Relaxed surfaces of Bi2MoTe2O10 (C2/c)

Miller indices refer to the conventional cell with roughly a = 12.5 Å, b = 5.6 Å, c = 12.3 Å, beta = 91.2°. A slab's termination, or an adsorbate's site, needn't be the most stable one. Unless it was free, the lattice is the bulk crystal's, which may come from another functional.

A (100) slab with H added as an adsorbate (8 Bi, 1 H, 4 Mo, 40 O and 8 Te atoms, net moment 1 μB), relaxed in r2SCAN+rVV10 with the first 42 atoms held:
61
Lattice="5.6219 0 0 0 12.1541 0 0 0 26.3121" pbc="T T F"
O 0.001 5.496 6.089
O 5.621 11.573 6.089
Te 4.178 4.359 6.385
Te 1.444 10.436 6.385
O 5.002 2.969 7.337
O 0.62 9.046 7.337
O 2.148 2.967 7.453
O 3.474 9.044 7.453
Bi 4.378 0.575 7.638
Bi 1.244 6.652 7.638
O 3.382 5.352 7.782
O 2.239 11.429 7.782
O 0.538 1.238 8.817
Mo 1.071 3.075 8.794
O 0.515 4.889 8.781
O 5.084 7.315 8.817
Mo 4.551 9.152 8.794
O 5.107 10.966 8.781
O 3.446 0.785 9.722
O 2.176 6.862 9.722
Bi 4.208 5.541 9.931
Bi 1.414 11.618 9.931
O 2.15 3.199 10.174
O 3.472 9.276 10.174
O 4.996 3.158 10.275
O 0.625 9.235 10.275
Te 4.146 1.763 11.202
Te 1.476 7.84 11.202
O 0.051 0.656 11.514
O 5.571 6.733 11.514
O 2.862 5.502 12.298
O 2.76 11.579 12.298
Te 1.335 4.396 12.61
Te 4.287 10.473 12.61
O 2.185 3.001 13.537
O 3.436 9.078 13.537
O 4.961 2.96 13.638
O 0.661 9.037 13.638
Bi 1.397 0.618 13.881
Bi 4.225 6.695 13.881
O 0.635 5.374 14.09
O 4.987 11.451 14.09
Mo 1.811 9.176 14.922
O 3.328 1.305 15.037
Mo 3.898 3.095 15.025
O 3.369 4.935 14.975
O 2.364 7.324 15.057
O 2.255 11.076 15.078
O 0.56 0.896 15.994
O 5.165 6.926 15.955
Bi 1.604 5.614 16.126
Bi 4.038 11.701 16.191
O 4.975 3.255 16.363
O 0.554 9.364 16.413
O 2.221 3.231 16.489
O 3.48 9.324 16.454
Te 4.769 8.236 17.241
Te 1.351 1.848 17.411
O 2.781 0.704 17.744
O 3.045 6.878 17.711
H 3.268 6.377 18.505

A (100) slab with H added as an adsorbate (8 Bi, 1 H, 4 Mo, 40 O and 8 Te atoms, net moment 1 μB), relaxed in r2SCAN+rVV10 with the first 42 atoms held:
61
Lattice="5.6219 0 0 0 12.1541 0 0 0 26.3121" pbc="T T F"
O 0.001 5.496 6.089
O 5.621 11.573 6.089
Te 4.178 4.359 6.385
Te 1.444 10.436 6.385
O 5.002 2.969 7.337
O 0.62 9.046 7.337
O 2.148 2.967 7.453
O 3.474 9.044 7.453
Bi 4.378 0.575 7.638
Bi 1.244 6.652 7.638
O 3.382 5.352 7.782
O 2.239 11.429 7.782
O 0.538 1.238 8.817
Mo 1.071 3.075 8.794
O 0.515 4.889 8.781
O 5.084 7.315 8.817
Mo 4.551 9.152 8.794
O 5.107 10.966 8.781
O 3.446 0.785 9.722
O 2.176 6.862 9.722
Bi 4.208 5.541 9.931
Bi 1.414 11.618 9.931
O 2.15 3.199 10.174
O 3.472 9.276 10.174
O 4.996 3.158 10.275
O 0.625 9.235 10.275
Te 4.146 1.763 11.202
Te 1.476 7.84 11.202
O 0.051 0.656 11.514
O 5.571 6.733 11.514
O 2.862 5.502 12.298
O 2.76 11.579 12.298
Te 1.335 4.396 12.61
Te 4.287 10.473 12.61
O 2.185 3.001 13.537
O 3.436 9.078 13.537
O 4.961 2.96 13.638
O 0.661 9.037 13.638
Bi 1.397 0.618 13.881
Bi 4.225 6.695 13.881
O 0.635 5.374 14.09
O 4.987 11.451 14.09
Mo 1.83 9.162 14.906
O 3.325 1.304 15.027
Mo 3.895 3.096 15.022
O 3.365 4.931 14.961
O 2.353 7.306 15.009
O 2.239 11.075 15.089
O 0.551 0.905 15.99
O 5.094 6.826 16.025
Bi 1.602 5.607 16.12
Bi 4.026 11.716 16.192
O 4.97 3.26 16.36
O 3.571 9.336 16.371
O 2.209 3.231 16.464
O 0.671 9.199 16.479
Te 4.751 8.196 17.264
Te 1.339 1.86 17.407
O 2.767 0.711 17.735
O 2.95 7.051 17.746
H 2.311 7.769 17.873

A (100) slab (8 Bi, 4 Mo, 40 O and 8 Te atoms), relaxed in r2SCAN+rVV10 with the first 42 atoms held:
60
Lattice="5.6219 0 0 0 12.1541 0 0 0 26.3121" pbc="T T F"
O 0.001 5.496 6.089
O 5.621 11.573 6.089
Te 4.178 4.359 6.385
Te 1.444 10.436 6.385
O 5.002 2.969 7.337
O 0.62 9.046 7.337
O 2.148 2.967 7.453
O 3.474 9.044 7.453
Bi 4.378 0.575 7.638
Bi 1.244 6.652 7.638
O 3.382 5.352 7.782
O 2.239 11.429 7.782
O 0.538 1.238 8.817
Mo 1.071 3.075 8.794
O 0.515 4.889 8.781
O 5.084 7.315 8.817
Mo 4.551 9.152 8.794
O 5.107 10.966 8.781
O 3.446 0.785 9.722
O 2.176 6.862 9.722
Bi 4.208 5.541 9.931
Bi 1.414 11.618 9.931
O 2.15 3.199 10.174
O 3.472 9.276 10.174
O 4.996 3.158 10.275
O 0.625 9.235 10.275
Te 4.146 1.763 11.202
Te 1.476 7.84 11.202
O 0.051 0.656 11.514
O 5.571 6.733 11.514
O 2.862 5.502 12.298
O 2.76 11.579 12.298
Te 1.335 4.396 12.61
Te 4.287 10.473 12.61
O 2.185 3.001 13.537
O 3.436 9.078 13.537
O 4.961 2.96 13.638
O 0.661 9.037 13.638
Bi 1.397 0.618 13.881
Bi 4.225 6.695 13.881
O 0.635 5.374 14.09
O 4.987 11.451 14.09
O 3.325 1.271 15.032
Mo 3.882 3.084 15.018
O 3.349 4.922 14.997
O 2.297 7.35 15.034
Mo 1.739 9.162 15.019
O 2.274 10.998 14.995
O 0.574 0.805 16.031
O 5.052 6.89 16.025
Bi 1.567 5.586 16.175
Bi 4.055 11.663 16.175
O 4.959 3.189 16.358
O 0.66 9.274 16.359
O 2.189 3.192 16.475
O 3.426 9.268 16.482
Te 1.366 1.801 17.427
Te 4.257 7.877 17.425
O 2.814 0.669 17.725
O 2.817 6.735 17.722

A (100) slab (8 Bi, 4 Mo, 40 O and 8 Te atoms), relaxed in HSE06+D4 with the first 42 atoms held:
60
Lattice="5.6219 0 0 0 12.1541 0 0 0 26.3121" pbc="T T F"
O 0.001 5.496 6.089
O 5.621 11.573 6.089
Te 4.178 4.359 6.385
Te 1.444 10.436 6.385
O 5.002 2.969 7.337
O 0.62 9.046 7.337
O 2.148 2.967 7.453
O 3.474 9.044 7.453
Bi 4.378 0.575 7.638
Bi 1.244 6.652 7.638
O 3.382 5.352 7.782
O 2.239 11.429 7.782
O 0.538 1.238 8.817
Mo 1.071 3.075 8.794
O 0.515 4.889 8.781
O 5.084 7.315 8.817
Mo 4.551 9.152 8.794
O 5.107 10.966 8.781
O 3.446 0.785 9.722
O 2.176 6.862 9.722
Bi 4.208 5.541 9.931
Bi 1.414 11.618 9.931
O 2.15 3.199 10.174
O 3.472 9.276 10.174
O 4.996 3.158 10.275
O 0.625 9.235 10.275
Te 4.146 1.763 11.202
Te 1.476 7.84 11.202
O 0.051 0.656 11.514
O 5.571 6.733 11.514
O 2.862 5.502 12.298
O 2.76 11.579 12.298
Te 1.335 4.396 12.61
Te 4.287 10.473 12.61
O 2.185 3.001 13.537
O 3.436 9.078 13.537
O 4.961 2.96 13.638
O 0.661 9.037 13.638
Bi 1.397 0.618 13.881
Bi 4.225 6.695 13.881
O 0.635 5.374 14.09
O 4.987 11.451 14.09
O 3.318 1.277 15.008
Mo 3.873 3.086 14.989
O 3.353 4.921 14.974
O 2.304 7.354 15.008
Mo 1.748 9.163 14.989
O 2.269 10.998 14.974
O 0.575 0.821 16.009
O 5.047 6.898 16.009
Bi 1.59 5.6 16.143
Bi 4.032 11.677 16.143
O 4.923 3.184 16.325
O 0.699 9.261 16.325
O 2.183 3.195 16.446
O 3.439 9.272 16.446
Te 1.369 1.811 17.392
Te 4.253 7.888 17.392
O 2.798 0.675 17.693
O 2.824 6.752 17.693

A (100) slab with H added as an adsorbate (8 Bi, 1 H, 4 Mo, 40 O and 8 Te atoms, net moment 1 μB), relaxed in HSE06+D4 with the first 42 atoms held:
61
Lattice="5.6219 0 0 0 12.1541 0 0 0 26.3121" pbc="T T F"
O 0.001 5.496 6.089
O 5.621 11.573 6.089
Te 4.178 4.359 6.385
Te 1.444 10.436 6.385
O 5.002 2.969 7.337
O 0.62 9.046 7.337
O 2.148 2.967 7.453
O 3.474 9.044 7.453
Bi 4.378 0.575 7.638
Bi 1.244 6.652 7.638
O 3.382 5.352 7.782
O 2.239 11.429 7.782
O 0.538 1.238 8.817
Mo 1.071 3.075 8.794
O 0.515 4.889 8.781
O 5.084 7.315 8.817
Mo 4.551 9.152 8.794
O 5.107 10.966 8.781
O 3.446 0.785 9.722
O 2.176 6.862 9.722
Bi 4.208 5.541 9.931
Bi 1.414 11.618 9.931
O 2.15 3.199 10.174
O 3.472 9.276 10.174
O 4.996 3.158 10.275
O 0.625 9.235 10.275
Te 4.146 1.763 11.202
Te 1.476 7.84 11.202
O 0.051 0.656 11.514
O 5.571 6.733 11.514
O 2.862 5.502 12.298
O 2.76 11.579 12.298
Te 1.335 4.396 12.61
Te 4.287 10.473 12.61
O 2.185 3.001 13.537
O 3.436 9.078 13.537
O 4.961 2.96 13.638
O 0.661 9.037 13.638
Bi 1.397 0.618 13.881
Bi 4.225 6.695 13.881
O 0.635 5.374 14.09
O 4.987 11.451 14.09
Mo 1.817 9.176 14.893
O 3.32 1.31 15.011
Mo 3.887 3.094 14.996
O 3.374 4.934 14.954
O 2.371 7.328 15.033
O 2.246 11.075 15.054
O 5.168 6.932 15.934
O 0.562 0.904 15.973
Bi 1.625 5.631 16.092
Bi 4.013 11.713 16.156
O 4.935 3.236 16.331
O 0.588 9.333 16.393
O 3.507 9.332 16.407
O 2.207 3.233 16.452
Te 4.78 8.248 17.201
Te 1.349 1.859 17.373
O 2.765 0.715 17.71
O 3.072 6.898 17.679
H 3.263 6.446 18.505
